Relaxed structures: Au(111) on AlF3(11−20) (rhombohedral trifluoride structure)

The metal film is strained to fit the substrate, and the learned potential PET-MAD placed it. DFT then relaxed the substrate's upper half and the film's two nearest planes, with the rest of the film rigid.

The strained film alone (40 Au atoms), relaxed in r2SCAN+rVV10:
40
Lattice="0.2838 4.9942 0 -13.8675 0 0 0 0 31.0858" pbc="T T F"
Au -13.833 0.193 18.123
Au -11.054 0.205 18.132
Au -8.284 0.201 18.103
Au -5.51 0.197 18.143
Au -2.732 0.202 18.109
Au -9.524 2.696 18.124
Au -6.756 2.704 18.138
Au -3.98 2.69 18.149
Au -1.21 2.698 18.105
Au -12.301 2.698 18.151
Au -13.655 1.788 20.6
Au -10.878 1.791 20.605
Au -8.106 1.786 20.603
Au -5.333 1.791 20.604
Au -2.556 1.789 20.602
Au -12.123 4.29 20.601
Au -9.35 4.285 20.602
Au -6.578 4.288 20.603
Au -3.8 4.289 20.601
Au -1.031 4.284 20.6
Au -12.174 0.858 23.018
Au -9.4 0.858 23.018
Au -6.627 0.858 23.018
Au -3.853 0.858 23.018
Au -1.08 0.858 23.018
Au -13.419 3.355 23.018
Au -10.645 3.355 23.018
Au -7.872 3.355 23.018
Au -5.098 3.355 23.018
Au -2.325 3.355 23.018
Au -13.608 0.026 25.385
Au -10.834 0.026 25.385
Au -8.061 0.026 25.385
Au -5.287 0.026 25.385
Au -2.514 0.026 25.385
Au -12.079 2.523 25.385
Au -9.306 2.523 25.385
Au -6.532 2.523 25.385
Au -3.759 2.523 25.385
Au -0.985 2.523 25.385

The substrate's slab alone (16 Al and 48 F atoms), relaxed in r2SCAN+rVV10:
64
Lattice="0.2838 4.9942 0 -13.8675 0 0 0 0 31.0858" pbc="T T F"
F -10.87 0.873 5.5
F -3.936 0.873 5.5
F -13.116 4.122 5.5
F -6.182 4.122 5.5
F -8.668 0 6.392
F -1.734 0 6.392
Al -10.415 0.057 6.85
Al -3.481 0.057 6.85
Al -13.571 4.937 6.85
Al -6.637 4.937 6.85
F -12.135 0 7.476
F -5.201 0 7.476
F -7.142 1.531 7.646
F -0.208 1.531 7.646
F -9.909 3.464 7.646
F -2.976 3.464 7.646
F -9.968 1.031 8.248
F -3.035 1.031 8.248
F -7.084 3.963 8.249
F -0.15 3.963 8.249
F -11.992 2.497 8.707
F -5.059 2.497 8.707
Al -13.719 2.47 9.167
Al -10.266 2.525 9.167
Al -6.786 2.47 9.167
Al -3.332 2.525 9.167
F -8.526 2.497 9.636
F -1.592 2.497 9.636
F -13.46 0.996 10.129
F -6.526 0.996 10.129
F -10.524 3.998 10.129
F -3.591 3.998 10.129
F -10.642 1.528 10.637
F -3.709 1.528 10.637
F -13.343 3.466 10.637
F -6.409 3.466 10.637
F -8.668 0 11.107
F -1.734 0 11.107
Al -10.405 0.032 11.578
Al -3.472 0.032 11.578
Al -13.58 4.962 11.578
Al -6.646 4.962 11.578
F -12.134 0 12.027
F -5.201 0 12.027
F -7.226 1.462 12.497
F -0.293 1.462 12.497
F -9.825 3.532 12.498
F -2.891 3.532 12.498
F -10.052 0.965 13.104
F -3.118 0.965 13.104
F -6.999 4.029 13.104
F -0.065 4.029 13.104
F -11.992 2.497 13.265
F -5.059 2.497 13.265
Al -13.712 2.438 13.893
Al -6.778 2.438 13.893
Al -10.272 2.555 13.894
Al -3.339 2.555 13.894
F -8.525 2.497 14.355
F -1.591 2.497 14.355
F -13.255 1.612 15.238
F -6.321 1.612 15.238
F -10.73 3.377 15.241
F -3.796 3.377 15.241

The strained film alone (40 Au atoms), relaxed in r2SCAN+rVV10:
40
Lattice="0.2838 4.9942 0 -13.8675 0 0 0 0 31.0858" pbc="T T F"
Au -13.756 0.153 17.222
Au -10.982 0.153 17.222
Au -8.209 0.153 17.222
Au -5.435 0.153 17.222
Au -2.662 0.153 17.222
Au -12.227 2.65 17.222
Au -9.454 2.65 17.222
Au -6.68 2.65 17.222
Au -3.907 2.65 17.222
Au -1.133 2.65 17.222
Au -13.649 1.8 19.718
Au -10.875 1.8 19.718
Au -8.102 1.8 19.718
Au -5.328 1.8 19.718
Au -2.555 1.8 19.718
Au -12.12 4.297 19.718
Au -9.347 4.297 19.718
Au -6.573 4.297 19.718
Au -3.8 4.297 19.718
Au -1.026 4.297 19.718
Au -12.274 0.941 22.142
Au -9.5 0.941 22.142
Au -6.727 0.941 22.142
Au -3.953 0.941 22.142
Au -1.18 0.941 22.142
Au -13.518 3.438 22.142
Au -10.745 3.438 22.142
Au -7.971 3.438 22.142
Au -5.198 3.438 22.142
Au -2.425 3.438 22.142
Au -13.708 0.109 24.509
Au -10.934 0.109 24.509
Au -8.161 0.109 24.509
Au -5.387 0.109 24.509
Au -2.614 0.109 24.509
Au -12.179 2.606 24.509
Au -9.406 2.606 24.509
Au -6.632 2.606 24.509
Au -3.859 2.606 24.509
Au -1.085 2.606 24.509
